Relaxed structures from a DFT study of interstitial H in amorphous In-Ga-Zn oxide (In:Ga:Zn = 1:1:4)

They can include metastable forms and reference structures, such as a clean host or a free molecule. Learned potentials proposed many of the starting structures, and made any amorphous part.

A periodic cell (Ga12HIn12O84Zn48, charge +1), relaxed in r2SCAN:
157
Lattice="12.551 0 0 0 12.551 0 0 0 12.551" pbc="T T T"
O 6.962 9.266 0.09
O 0.592 8.783 0.164
O 0.663 4.534 0.348
O 10.495 6.176 0.466
In 0.184 6.65 0.478
In 6.954 6.021 0.609
O 8.688 11.928 0.56
O 10.33 2.872 0.737
Zn 1.849 10.169 0.694
O 5.613 11.95 0.721
Zn 3.779 0.047 0.792
Zn 2.084 3.288 0.833
Zn 3.931 5.756 0.828
O 0.114 11.419 0.832
O 5.472 2.369 0.853
Zn 9.285 1.259 1.04
O 7.962 4.373 1.34
O 2.722 1.586 1.488
O 10.037 9.686 1.506
Zn 1.112 0.409 1.571
Zn 9.915 4.606 1.565
Zn 9.962 7.744 1.647
Zn 12.008 9.735 1.721
Ga 6.894 3 1.852
O 5.351 6.47 1.886
O 8.095 7.289 1.933
O 2.724 11.328 1.93
O 3.196 4.381 1.956
Zn 6.923 8.893 2.11
O 11.966 7.66 2.221
Ga 9.146 11.121 2.189
O 7.791 1.451 2.331
Zn 6.501 12.443 2.424
In 4.178 2.519 2.698
O 10.052 12.533 2.932
O 7.501 10.738 2.998
O 4.936 0.584 3.309
O 5.92 3.467 3.384
O 0.881 0.572 3.54
Zn 2.413 5.001 3.528
O 10.187 5.13 3.467
Zn 8.464 6.28 3.611
O 5.792 8.459 3.647
H 8.234 2.376 3.689
Ga 5.42 6.618 3.723
O 0.039 10.48 3.697
In 2.061 11.169 3.85
Zn 11.729 12.313 3.829
In 11.641 6.782 4.037
O 9.736 7.606 4.286
O 2.986 3.144 4.384
O 0.922 5.772 4.445
Zn 9.148 0.659 4.528
O 8.452 2.523 4.649
O 6.899 5.935 4.613
O 3.778 6.157 4.579
Zn 4.492 9.35 4.589
O 2.65 9.303 4.678
Zn 1.898 1.636 4.811
Zn 9.86 3.906 4.946
Zn 7.177 10.569 4.977
Ga 4.772 0.15 5.062
Zn 6.376 2.834 5.112
Zn 2.175 7.526 5.334
O 2.943 12.464 5.313
O 11.659 3.215 5.362
Ga 12.234 9.867 5.423
O 5.286 10.947 5.403
O 0.028 8.065 5.529
O 10.406 10.124 5.456
O 10.895 0.406 5.594
Zn 3.846 4.435 5.657
Ga 9.349 8.65 5.7
O 8.219 12.05 5.751
O 5.778 1.29 6.056
In 0.414 4.596 6.1
O 7.596 9.035 6.097
Ga 11.843 1.701 6.426
Zn 7.124 5.354 6.421
O 5.579 4.089 6.523
O 1.107 1.451 6.648
O 9.012 4.49 6.673
Zn 9.908 11.565 6.65
O 0.444 10.923 6.757
O 2.26 4.157 6.854
Zn 1.925 12.163 7.028
Zn 7.219 0.506 7.085
O 2.112 7.26 7.295
O 9.82 7.886 7.267
Zn 4.707 10.659 7.307
O 5.021 8.748 7.403
O 11.906 5.744 7.483
Zn 9.875 6.016 7.501
Zn 0.151 7.636 7.466
Ga 6.791 8.232 7.584
O 11.173 2.301 8.032
Zn 9.339 3.025 7.99
O 7.192 6.476 7.988
Zn 2.037 2.593 8.107
O 6.098 11.838 8.124
Ga 4.897 3.83 8.249
Zn 2.273 5.593 8.248
O 3.326 11.7 8.307
O 8.374 1.317 8.419
O 3.914 2.303 8.464
Zn 3.696 7.889 8.512
O 10.224 11.025 8.46
Zn 12.256 10.797 8.558
O 4.135 5.491 8.679
O 11.984 8.808 8.795
Zn 4.686 0.582 8.958
In 9.823 8.94 9.042
O 7.505 9.114 9.128
O 1.123 1.574 9.511
O 1.231 4.572 9.466
O 9.962 6.328 9.521
Ga 6.707 10.79 9.488
Zn 9.412 12.514 9.534
Zn 8.011 5.555 9.579
Ga 11.871 1.893 9.695
O 8.778 3.794 9.707
O 6.057 3.921 9.697
In 11.807 5.272 9.652
O 2.463 8.76 9.8
Zn 7.376 2.344 9.851
Zn 5.247 5.784 10.26
O 5.009 7.667 10.341
In 3.001 10.818 10.278
O 0.675 10.937 10.285
O 10.98 0.519 10.513
O 5.754 1.271 10.488
O 5.197 10.693 10.476
O 8.02 11.525 10.545
In 0.472 8.761 10.61
O 11.409 3.429 10.659
O 12.485 6.752 10.941
Zn 6.764 8.253 10.91
Ga 2.024 1.51 11.122
O 9.854 8.924 11.105
Zn 1.903 4.945 11.206
O 7.747 6.575 11.282
O 3.082 0.068 11.423
Zn 9.547 3.147 11.392
Zn 9.765 6.979 11.414
Zn 3.396 7.95 11.419
In 5.031 3.029 11.489
O 2.912 3.133 11.486
Zn 12.251 12.093 11.63
O 8.13 1.916 11.786
In 6.958 0.228 11.931
O 5.286 5.064 12.075
Zn 8.8 10.191 12.088
O 3.409 9.724 12.214
O 0.575 1.406 12.316
O 2.517 6.461 12.266
Zn 5.263 10.207 12.398
Zn 12.07 3.027 12.535

A periodic cell (Ga12HIn12O84Zn48, charge +1), relaxed in HSE06:
157
Lattice="12.551 0 0 0 12.551 0 0 0 12.551" pbc="T T T"
O 6.944 9.262 0.081
O 0.587 8.785 0.167
O 0.661 4.547 0.357
O 10.487 6.185 0.465
In 0.171 6.656 0.477
In 6.954 6.017 0.613
O 8.68 11.929 0.56
O 10.328 2.886 0.724
Zn 1.851 10.18 0.683
O 5.618 11.967 0.702
Zn 3.777 0.051 0.784
Zn 2.084 3.288 0.833
Zn 3.932 5.745 0.838
O 0.125 11.423 0.824
O 5.472 2.39 0.859
Zn 9.267 1.276 1.02
O 7.951 4.374 1.334
O 2.731 1.59 1.491
O 10.027 9.688 1.511
Zn 1.117 0.416 1.566
Zn 9.907 4.612 1.568
Zn 9.957 7.745 1.642
Zn 11.995 9.738 1.696
Ga 6.889 3.007 1.862
O 5.36 6.453 1.889
O 8.093 7.287 1.939
O 2.729 11.328 1.931
O 3.186 4.377 1.964
Zn 6.923 8.889 2.109
O 11.963 7.649 2.218
Ga 9.139 11.128 2.184
O 7.792 1.462 2.325
Zn 6.501 12.453 2.408
In 4.177 2.525 2.696
O 10.049 12.52 2.941
O 7.501 10.742 2.996
O 4.942 0.596 3.304
O 5.915 3.459 3.388
O 0.877 0.569 3.53
Zn 2.406 4.992 3.54
O 10.181 5.131 3.469
Zn 8.46 6.29 3.622
O 5.766 8.454 3.623
H 8.238 2.36 3.686
Ga 5.413 6.617 3.722
O 0.043 10.481 3.704
In 2.051 11.17 3.832
Zn 11.729 12.308 3.83
In 11.643 6.779 4.026
O 9.751 7.578 4.33
O 2.992 3.136 4.385
O 0.885 5.739 4.435
Zn 9.162 0.655 4.538
O 8.459 2.513 4.64
O 6.888 5.948 4.62
O 3.768 6.155 4.579
Zn 4.495 9.377 4.566
O 2.652 9.316 4.657
Zn 1.899 1.625 4.799
Zn 9.862 3.903 4.945
Ga 4.773 0.148 5.047
Zn 7.188 10.57 4.981
Zn 6.378 2.826 5.112
Zn 2.19 7.548 5.346
O 2.946 12.45 5.29
O 11.664 3.217 5.381
Ga 12.247 9.853 5.42
O 5.293 10.951 5.399
O 0.04 8.053 5.523
O 10.423 10.1 5.478
O 10.909 0.404 5.597
Zn 3.844 4.43 5.662
Ga 9.358 8.638 5.723
O 8.235 12.042 5.759
O 5.785 1.275 6.04
In 0.401 4.606 6.104
O 7.602 9.025 6.091
Ga 11.85 1.7 6.427
Zn 7.121 5.356 6.427
O 5.579 4.079 6.529
O 1.11 1.428 6.636
Zn 9.928 11.557 6.645
O 9.019 4.495 6.674
O 2.237 4.148 6.85
O 0.453 10.898 6.76
Zn 1.935 12.134 7.003
Zn 7.219 0.493 7.082
O 2.125 7.262 7.301
O 9.792 7.891 7.306
Zn 4.719 10.663 7.308
O 5.034 8.757 7.419
O 11.918 5.746 7.493
Zn 9.891 6.017 7.515
Zn 0.165 7.638 7.469
Ga 6.799 8.235 7.586
O 11.172 2.285 8.029
Zn 9.341 3.023 7.995
O 7.187 6.48 7.993
Zn 2.059 2.554 8.07
O 6.098 11.841 8.132
Zn 2.285 5.581 8.238
Ga 4.903 3.82 8.254
O 3.322 11.689 8.308
O 8.369 1.315 8.418
O 3.928 2.289 8.444
Zn 3.706 7.899 8.523
O 10.229 11.031 8.465
Zn 12.26 10.78 8.558
O 4.138 5.471 8.678
O 11.983 8.798 8.81
Zn 4.684 0.572 8.977
In 9.826 8.97 9.048
O 7.5 9.125 9.127
O 1.127 1.608 9.514
O 1.232 4.63 9.495
O 9.969 6.285 9.532
Ga 6.703 10.791 9.49
Zn 9.416 12.521 9.541
Zn 8.018 5.552 9.583
Ga 11.876 1.906 9.69
O 8.762 3.783 9.706
O 6.043 3.908 9.71
In 11.822 5.289 9.667
Zn 7.371 2.338 9.85
O 2.458 8.767 9.807
Zn 5.229 5.778 10.264
O 4.998 7.661 10.343
In 2.995 10.819 10.274
O 0.679 10.927 10.286
O 10.994 0.531 10.508
O 5.748 1.278 10.508
O 5.187 10.7 10.461
O 8.01 11.53 10.544
O 11.409 3.44 10.644
In 0.48 8.762 10.616
Zn 6.761 8.24 10.899
O 12.452 6.779 10.959
Ga 2.028 1.526 11.12
O 9.823 8.923 11.093
Zn 1.91 4.953 11.231
O 7.736 6.566 11.29
O 3.065 0.069 11.41
Zn 9.546 3.153 11.383
Zn 9.765 6.979 11.402
Zn 3.392 7.961 11.425
In 5.035 3.036 11.502
O 2.924 3.137 11.491
Zn 12.268 12.103 11.62
O 8.144 1.896 11.777
In 6.961 0.232 11.921
O 5.286 5.064 12.078
Zn 8.772 10.187 12.089
O 3.406 9.741 12.203
O 0.587 1.431 12.319
O 2.52 6.474 12.283
Zn 5.261 10.225 12.382
Zn 12.064 3.046 12.519

A periodic cell (Ga12HIn12O84Zn48, charge +1), relaxed in r2SCAN:
157
Lattice="12.551 0 0 0 12.551 0 0 0 12.551" pbc="T T T"
O 6.955 9.257 0.097
O 0.582 8.78 0.162
O 0.661 4.536 0.353
O 10.49 6.18 0.475
In 0.172 6.648 0.484
In 6.953 6.062 0.585
O 8.649 11.948 0.597
O 10.319 2.882 0.725
Zn 1.842 10.156 0.693
O 5.591 11.946 0.703
Zn 3.749 0.031 0.765
O 5.48 2.372 0.837
Zn 2.08 3.283 0.829
Zn 3.93 5.748 0.82
O 0.104 11.418 0.827
Zn 9.291 1.257 0.934
O 7.96 4.399 1.293
O 2.716 1.574 1.48
O 10.016 9.71 1.507
Zn 1.096 0.409 1.57
Zn 9.913 4.608 1.578
Zn 9.956 7.757 1.665
Zn 11.997 9.737 1.721
Ga 6.835 3.107 1.843
O 3.2 4.369 1.947
O 5.353 6.455 1.88
O 8.093 7.294 1.936
O 2.721 11.315 1.924
Zn 6.914 8.884 2.124
O 11.955 7.666 2.224
Ga 9.14 11.144 2.225
O 7.755 1.502 2.289
Zn 6.435 12.342 2.424
In 4.164 2.497 2.7
O 10.007 0.003 2.995
O 7.485 10.734 3.013
H 8.092 1.844 3.19
O 4.947 0.578 3.313
O 5.883 3.476 3.386
O 0.866 0.559 3.536
Zn 2.411 4.987 3.518
O 10.178 5.117 3.475
Zn 8.464 6.269 3.614
O 5.767 8.449 3.64
Ga 5.412 6.605 3.72
O 0.031 10.474 3.689
In 2.055 11.158 3.844
Zn 11.71 12.305 3.833
In 11.631 6.76 4.031
O 9.734 7.611 4.261
O 2.963 3.126 4.369
O 0.913 5.753 4.426
O 8.433 2.458 4.601
O 6.896 5.936 4.607
O 3.772 6.137 4.572
Zn 4.492 9.348 4.608
Zn 9.2 0.718 4.671
O 2.646 9.294 4.672
Zn 1.878 1.623 4.809
Zn 9.791 3.802 4.89
Zn 7.183 10.58 5.007
Ga 4.771 0.158 5.074
Zn 6.525 2.803 5.077
Zn 2.179 7.508 5.319
O 2.94 12.459 5.304
O 11.639 3.19 5.356
Ga 12.239 9.848 5.414
O 5.287 10.95 5.404
O 0.028 8.044 5.516
O 10.412 10.105 5.458
O 10.938 0.357 5.642
Zn 3.867 4.387 5.631
Ga 9.347 8.636 5.69
O 8.24 12.02 5.803
O 5.786 1.299 6.046
In 0.401 4.572 6.076
O 7.592 9.015 6.082
Ga 11.847 1.698 6.442
Zn 7.125 5.333 6.412
O 5.593 4.061 6.5
O 1.112 1.44 6.654
O 9.008 4.488 6.661
Zn 9.922 11.519 6.682
O 2.255 4.145 6.832
O 0.461 10.887 6.756
Zn 1.922 12.15 7.019
Zn 7.216 0.515 7.086
O 2.117 7.253 7.281
O 9.816 7.873 7.259
Zn 4.71 10.659 7.309
O 5.019 8.748 7.392
O 11.912 5.732 7.47
Zn 9.886 6.001 7.474
Zn 0.16 7.624 7.453
Ga 6.788 8.224 7.573
O 11.164 2.307 8.038
Zn 9.325 3.022 7.964
O 7.175 6.468 7.979
Zn 2.035 2.594 8.102
O 6.096 11.841 8.128
Ga 4.906 3.828 8.223
Zn 2.279 5.578 8.222
O 3.325 11.698 8.302
O 8.377 1.31 8.428
O 3.911 2.308 8.464
Zn 3.692 7.878 8.491
O 10.236 11.002 8.492
Zn 12.264 10.772 8.553
O 4.141 5.491 8.657
O 11.99 8.783 8.793
Zn 4.682 0.588 8.943
In 9.831 8.908 9.049
O 7.506 9.112 9.116
O 1.111 1.581 9.509
O 1.236 4.577 9.46
O 9.967 6.34 9.512
Ga 6.714 10.787 9.483
Zn 9.414 12.505 9.541
In 11.811 5.274 9.636
Zn 8.02 5.566 9.556
Ga 11.858 1.899 9.7
O 8.773 3.8 9.696
O 6.052 3.918 9.686
Zn 7.375 2.349 9.838
O 2.469 8.752 9.789
Zn 5.253 5.785 10.236
O 5.016 7.668 10.336
In 3.001 10.813 10.267
O 0.678 10.925 10.282
O 10.974 0.524 10.528
O 5.75 1.281 10.478
O 5.204 10.7 10.477
In 0.481 8.747 10.606
O 8.021 11.514 10.558
O 11.403 3.441 10.658
O 12.482 6.743 10.945
Zn 6.772 8.26 10.894
Ga 2.015 1.515 11.115
O 9.844 8.922 11.114
Zn 1.894 4.954 11.203
O 7.755 6.584 11.262
O 3.073 0.069 11.405
Zn 9.533 3.18 11.382
Zn 9.773 6.976 11.418
Zn 3.4 7.942 11.407
In 5.02 3.041 11.473
O 2.904 3.135 11.483
Zn 12.255 12.085 11.62
O 8.148 1.891 11.781
In 6.928 0.224 11.905
O 5.288 5.072 12.061
Zn 8.797 10.186 12.118
O 3.401 9.722 12.202
O 0.57 1.412 12.317
O 2.517 6.463 12.265
Zn 5.257 10.185 12.39
Zn 12.064 3.036 12.529

A periodic cell (Ga12HIn12O84Zn48, charge +1), relaxed in HSE06:
157
Lattice="12.551 0 0 0 12.551 0 0 0 12.551" pbc="T T T"
O 6.937 9.253 0.089
O 0.575 8.782 0.163
O 0.658 4.549 0.36
O 10.483 6.189 0.47
In 0.16 6.655 0.48
In 6.953 6.057 0.59
O 8.64 11.95 0.598
O 10.317 2.894 0.713
Zn 1.842 10.168 0.679
O 5.597 11.961 0.685
Zn 3.748 0.034 0.756
O 5.481 2.39 0.844
Zn 2.082 3.283 0.827
Zn 3.932 5.738 0.831
O 0.114 11.422 0.818
Zn 9.28 1.27 0.929
O 7.949 4.401 1.295
O 2.727 1.577 1.482
O 10.007 9.711 1.508
Zn 1.102 0.415 1.565
Zn 9.905 4.615 1.578
Zn 9.954 7.756 1.657
Zn 11.985 9.74 1.698
Ga 6.831 3.112 1.854
O 5.364 6.442 1.883
O 8.092 7.291 1.941
O 2.724 11.316 1.924
O 3.19 4.364 1.954
Zn 6.911 8.877 2.122
O 11.952 7.654 2.22
Ga 9.133 11.147 2.218
O 7.76 1.516 2.295
Zn 6.434 12.348 2.409
In 4.163 2.502 2.697
O 7.484 10.739 3.009
O 10.007 12.54 2.994
H 8.097 1.854 3.19
O 4.953 0.587 3.308
O 5.876 3.469 3.39
O 0.863 0.555 3.524
Zn 2.407 4.978 3.532
O 10.175 5.119 3.475
Zn 8.462 6.278 3.625
O 5.744 8.443 3.62
Ga 5.408 6.603 3.72
O 0.034 10.473 3.695
In 2.046 11.158 3.826
Zn 11.711 12.3 3.834
In 11.633 6.757 4.021
O 9.748 7.585 4.307
O 2.97 3.117 4.369
O 0.883 5.73 4.421
O 8.441 2.454 4.6
O 6.887 5.945 4.614
O 3.767 6.133 4.571
Zn 4.492 9.369 4.588
Zn 9.206 0.714 4.666
O 2.645 9.304 4.65
Zn 1.879 1.612 4.797
Zn 9.795 3.804 4.895
Zn 7.192 10.581 5.01
Ga 4.771 0.155 5.06
Zn 6.529 2.79 5.072
Zn 2.188 7.525 5.328
O 2.942 12.443 5.28
O 11.648 3.195 5.373
Ga 12.249 9.835 5.411
O 5.291 10.953 5.4
O 0.035 8.034 5.512
O 10.427 10.083 5.479
O 10.948 0.362 5.638
Zn 3.87 4.381 5.635
Ga 9.356 8.626 5.715
O 8.252 12.016 5.805
O 5.789 1.284 6.032
In 0.391 4.585 6.082
O 7.598 9.008 6.079
Ga 11.854 1.697 6.441
Zn 7.121 5.335 6.42
O 5.594 4.052 6.51
O 1.113 1.417 6.642
O 9.014 4.496 6.666
Zn 9.939 11.519 6.67
O 2.234 4.136 6.827
O 0.466 10.866 6.757
Zn 1.932 12.122 6.995
Zn 7.216 0.502 7.081
O 2.127 7.254 7.286
O 9.786 7.88 7.299
Zn 4.721 10.662 7.31
O 5.033 8.755 7.409
O 11.925 5.734 7.481
Zn 9.903 6.004 7.491
Zn 0.172 7.627 7.457
Ga 6.798 8.227 7.576
O 11.163 2.287 8.034
Zn 9.327 3.021 7.971
O 7.172 6.473 7.987
Zn 2.056 2.555 8.067
O 6.097 11.844 8.135
Ga 4.911 3.818 8.23
Zn 2.288 5.565 8.213
O 3.321 11.686 8.302
O 8.369 1.309 8.428
O 3.924 2.294 8.445
Zn 3.702 7.885 8.502
O 10.24 11.012 8.491
Zn 12.267 10.758 8.553
O 4.143 5.472 8.658
O 11.987 8.777 8.807
Zn 4.68 0.577 8.962
In 9.832 8.944 9.053
O 7.501 9.123 9.116
O 1.115 1.61 9.511
O 1.236 4.629 9.486
O 9.976 6.296 9.523
Ga 6.709 10.789 9.485
Zn 9.417 12.513 9.545
Zn 8.028 5.563 9.561
Ga 11.865 1.909 9.694
O 8.756 3.787 9.696
O 6.038 3.904 9.7
In 11.826 5.289 9.653
Zn 7.367 2.343 9.838
O 2.462 8.759 9.795
Zn 5.235 5.777 10.243
O 5.003 7.66 10.338
In 2.995 10.813 10.263
O 0.682 10.916 10.282
O 10.987 0.534 10.522
O 5.743 1.285 10.499
O 5.193 10.703 10.461
O 11.404 3.448 10.643
In 0.488 8.749 10.611
O 8.011 11.52 10.558
Zn 6.766 8.247 10.883
O 12.456 6.768 10.96
Ga 2.019 1.529 11.112
O 9.815 8.923 11.101
Zn 1.902 4.962 11.226
O 7.743 6.576 11.271
O 3.055 0.068 11.394
Zn 9.533 3.18 11.373
Zn 9.771 6.977 11.402
Zn 3.395 7.954 11.414
In 5.025 3.045 11.487
O 2.916 3.137 11.487
Zn 12.272 12.094 11.61
O 8.156 1.877 11.776
In 6.934 0.229 11.898
O 5.289 5.071 12.066
Zn 8.768 10.183 12.117
O 3.397 9.738 12.191
O 0.582 1.436 12.319
O 2.52 6.476 12.282
Zn 5.255 10.204 12.372
Zn 12.059 3.054 12.514

A periodic cell (Ga12HIn12O84Zn48, charge -1), relaxed in r2SCAN:
157
Lattice="12.551 0 0 0 12.551 0 0 0 12.551" pbc="T T T"
O 6.989 9.323 0.049
O 0.636 8.787 0.184
O 0.669 4.499 0.342
O 10.49 6.195 0.49
In 0.212 6.637 0.49
O 8.8 11.997 0.543
O 10.18 2.972 0.601
In 6.984 5.958 0.634
O 5.623 12.031 0.649
Zn 1.927 10.198 0.717
Zn 2.07 3.195 0.825
Zn 3.958 5.686 0.834
O 0.288 11.432 0.797
Zn 3.676 12.514 0.863
O 5.554 2.399 1.003
Zn 9.748 1.206 1.449
O 10.08 9.688 1.478
Zn 0.666 0.696 1.598
O 2.623 1.492 1.572
Zn 9.917 4.625 1.578
H 11.584 1.303 1.719
O 7.945 4.446 1.675
Zn 9.972 7.756 1.68
Zn 12.054 9.754 1.694
O 3.179 4.322 1.944
O 5.357 6.442 1.891
O 8.092 7.3 1.912
Zn 6.888 8.87 2.041
O 3.039 11.039 2.039
Ga 6.989 2.946 2.095
O 11.993 7.633 2.232
Ga 9.105 11.067 2.163
O 7.905 1.365 2.396
Zn 6.492 12.433 2.376
In 4.178 2.474 2.708
O 7.448 10.684 2.917
O 9.972 12.396 3.056
O 4.953 0.549 3.306
O 5.893 3.386 3.536
Zn 2.409 4.965 3.517
O 10.211 5.083 3.5
O 0.862 0.5 3.598
Zn 8.45 6.2 3.563
O 5.754 8.478 3.592
O 0.003 10.455 3.65
Ga 5.416 6.63 3.728
In 2.016 11.193 3.782
Zn 11.671 12.301 3.916
In 11.628 6.735 4.034
O 9.715 7.581 4.236
Zn 8.854 0.831 4.354
O 2.959 3.125 4.381
O 0.93 5.751 4.438
Zn 4.381 9.421 4.355
O 6.894 5.988 4.63
O 3.773 6.134 4.562
O 2.573 9.295 4.66
Zn 1.889 1.608 4.803
Zn 9.789 3.821 4.948
Zn 7.122 10.502 4.914
Ga 4.768 0.122 5.059
O 8.457 2.475 5.205
Zn 6.527 2.781 5.231
Zn 2.196 7.504 5.323
O 2.938 12.445 5.289
O 11.665 3.218 5.361
Ga 12.231 9.826 5.377
O 10.404 10.091 5.423
O 5.239 10.893 5.352
O 0.004 8.023 5.525
O 10.875 0.408 5.603
Zn 3.889 4.38 5.622
O 8.155 12.013 5.614
Ga 9.336 8.625 5.66
O 5.7 1.256 6.116
In 0.415 4.586 6.101
O 7.586 9.009 6.078
Ga 11.819 1.693 6.418
Zn 7.149 5.364 6.429
Zn 9.841 11.584 6.528
O 1.092 1.407 6.628
O 5.584 4.106 6.555
O 9.044 4.625 6.675
O 0.458 10.864 6.717
O 2.27 4.149 6.851
Zn 7.247 0.473 7.002
Zn 1.93 12.107 6.981
O 9.82 7.909 7.248
O 2.133 7.242 7.281
Zn 4.724 10.616 7.273
O 11.964 5.751 7.52
Zn 9.949 6.053 7.513
Zn 0.195 7.651 7.468
O 5.035 8.727 7.471
Ga 6.805 8.241 7.599
Zn 9.3 3.005 7.824
O 11.166 2.31 8.023
Zn 2.058 2.525 8.013
O 7.161 6.486 8.017
O 6.131 11.798 8.074
Ga 4.864 3.848 8.258
Zn 2.253 5.576 8.252
O 3.339 11.68 8.27
O 8.376 1.286 8.367
O 3.914 2.295 8.425
O 10.21 11.027 8.366
Zn 12.236 10.79 8.505
Zn 3.735 7.813 8.552
O 4.114 5.514 8.721
O 11.995 8.805 8.793
Zn 4.723 0.577 8.87
In 9.831 8.958 9.021
O 7.538 9.133 9.139
O 1.15 1.607 9.471
O 1.242 4.617 9.533
O 9.982 6.376 9.529
Ga 6.733 10.823 9.49
Zn 9.454 12.518 9.454
O 8.781 3.802 9.567
Zn 8.061 5.577 9.553
Ga 11.888 1.918 9.685
Zn 7.332 2.341 9.706
O 6.028 3.901 9.694
In 11.816 5.285 9.688
O 2.469 8.715 9.806
In 3.023 10.796 10.243
O 0.686 10.931 10.226
Zn 5.288 5.738 10.289
O 5.728 1.186 10.448
O 5.036 7.613 10.403
O 5.2 10.607 10.407
O 11.016 0.5 10.469
O 8.046 11.584 10.539
O 11.365 3.439 10.634
In 0.478 8.778 10.623
Zn 6.785 8.246 10.924
O 12.409 6.801 10.982
Ga 2.103 1.522 11.061
O 9.881 8.966 11.087
Zn 9.437 3.174 11.317
Zn 1.984 4.872 11.251
O 7.78 6.554 11.305
O 3.033 0.01 11.45
Zn 9.807 7.022 11.427
Zn 3.409 7.936 11.443
O 3.036 3.093 11.522
In 5.219 2.95 11.574
Zn 12.359 12.121 11.588
O 7.8 2.238 11.684
In 7.093 0.34 11.981
Zn 8.833 10.255 12.046
O 5.346 5.013 12.107
O 0.596 1.495 12.173
O 3.438 9.728 12.173
O 2.54 6.432 12.287
Zn 5.285 10.29 12.352
Zn 11.989 3.036 12.524

A periodic cell (Ga12HIn12O84Zn48, charge -1), relaxed in HSE06:
157
Lattice="12.551 0 0 0 12.551 0 0 0 12.551" pbc="T T T"
O 6.968 9.31 0.044
O 0.625 8.785 0.18
O 0.665 4.515 0.35
O 10.486 6.205 0.478
In 0.196 6.643 0.484
O 8.784 11.982 0.54
O 10.193 2.98 0.608
In 6.976 5.951 0.638
O 5.625 12.033 0.637
Zn 1.923 10.199 0.71
Zn 2.075 3.204 0.821
Zn 3.957 5.678 0.843
O 0.287 11.429 0.797
Zn 3.674 12.518 0.863
O 5.544 2.4 0.987
Zn 9.732 1.214 1.439
O 10.072 9.687 1.492
Zn 0.676 0.691 1.595
O 2.629 1.502 1.57
O 7.935 4.424 1.623
Zn 9.904 4.634 1.578
H 11.596 1.319 1.729
Zn 9.971 7.755 1.671
Zn 12.043 9.757 1.687
O 5.364 6.431 1.892
O 8.093 7.288 1.917
O 3.172 4.32 1.951
Zn 6.893 8.863 2.044
O 3.028 11.042 2.04
Ga 6.982 2.938 2.073
O 11.991 7.619 2.227
Ga 9.102 11.074 2.16
O 7.893 1.36 2.379
Zn 6.487 12.43 2.365
In 4.178 2.481 2.7
O 7.453 10.684 2.92
O 9.97 12.402 3.047
O 4.949 0.556 3.296
O 5.892 3.381 3.51
Zn 2.404 4.955 3.531
O 10.202 5.094 3.499
O 0.87 0.494 3.597
Zn 8.452 6.226 3.587
O 5.732 8.47 3.573
Ga 5.41 6.628 3.724
O 0.004 10.459 3.659
In 2.007 11.196 3.772
Zn 11.671 12.308 3.908
In 11.632 6.737 4.025
O 9.734 7.569 4.281
Zn 4.386 9.448 4.338
Zn 8.857 0.828 4.356
O 2.971 3.118 4.378
O 0.897 5.726 4.431
O 6.884 5.994 4.633
O 3.767 6.134 4.56
O 2.576 9.308 4.644
Zn 1.898 1.601 4.801
Zn 7.136 10.51 4.924
Ga 4.768 0.123 5.043
Zn 9.799 3.828 4.955
O 8.458 2.486 5.166
Zn 6.529 2.78 5.206
Zn 2.211 7.528 5.338
O 5.247 10.9 5.347
O 2.944 12.431 5.277
O 11.674 3.224 5.381
Ga 12.243 9.821 5.38
O 0.013 8.019 5.521
O 10.421 10.076 5.452
O 10.897 0.409 5.603
Zn 3.891 4.377 5.625
O 8.17 12.016 5.627
Ga 9.35 8.621 5.689
O 5.71 1.252 6.087
In 0.407 4.599 6.105
O 7.595 9.004 6.075
Ga 11.83 1.695 6.42
Zn 7.151 5.364 6.434
Zn 9.862 11.588 6.525
O 1.099 1.399 6.625
O 5.587 4.099 6.556
O 9.05 4.625 6.686
O 0.467 10.848 6.726
O 2.253 4.147 6.843
Zn 7.241 0.475 7.001
Zn 1.938 12.094 6.967
O 2.142 7.248 7.289
O 9.796 7.912 7.287
Zn 4.731 10.624 7.272
O 11.974 5.752 7.529
Zn 9.961 6.054 7.532
Zn 0.2 7.652 7.471
O 5.048 8.737 7.478
Ga 6.814 8.243 7.599
Zn 9.31 3.007 7.848
O 11.171 2.293 8.024
Zn 2.071 2.514 8.002
O 7.165 6.492 8.019
O 6.127 11.809 8.081
Zn 2.268 5.567 8.242
Ga 4.877 3.841 8.259
O 3.334 11.673 8.276
O 8.369 1.288 8.37
O 3.926 2.291 8.411
O 10.213 11.034 8.374
Zn 12.239 10.777 8.51
Zn 3.749 7.825 8.561
O 4.121 5.498 8.716
O 11.99 8.798 8.809
Zn 4.715 0.572 8.892
In 9.831 8.989 9.026
O 7.531 9.144 9.134
O 1.154 1.623 9.473
O 1.246 4.647 9.54
O 9.993 6.33 9.546
Ga 6.724 10.825 9.487
Zn 9.452 12.524 9.463
O 8.773 3.791 9.581
Zn 8.063 5.568 9.557
Ga 11.895 1.921 9.686
Zn 7.334 2.337 9.726
O 6.021 3.892 9.704
In 11.832 5.29 9.699
O 2.467 8.726 9.81
In 3.017 10.799 10.242
O 0.688 10.918 10.232
Zn 5.268 5.731 10.297
O 5.022 7.608 10.397
O 5.19 10.612 10.396
O 11.023 0.507 10.466
O 5.719 1.198 10.469
O 8.031 11.586 10.537
O 11.377 3.443 10.627
In 0.49 8.773 10.624
Zn 6.776 8.236 10.911
O 12.427 6.805 10.982
Ga 2.1 1.529 11.061
O 9.842 8.959 11.076
Zn 9.45 3.164 11.323
Zn 1.972 4.889 11.263
O 7.757 6.544 11.309
O 3.024 0.013 11.437
Zn 9.783 7.016 11.415
Zn 3.404 7.946 11.446
O 3.03 3.097 11.521
In 5.198 2.953 11.573
Zn 12.368 12.124 11.584
O 7.837 2.193 11.68
In 7.086 0.335 11.976
Zn 8.796 10.247 12.043
O 5.341 5.007 12.109
O 0.601 1.502 12.171
O 3.431 9.742 12.165
O 2.546 6.442 12.298
Zn 5.28 10.297 12.338
Zn 11.995 3.044 12.522
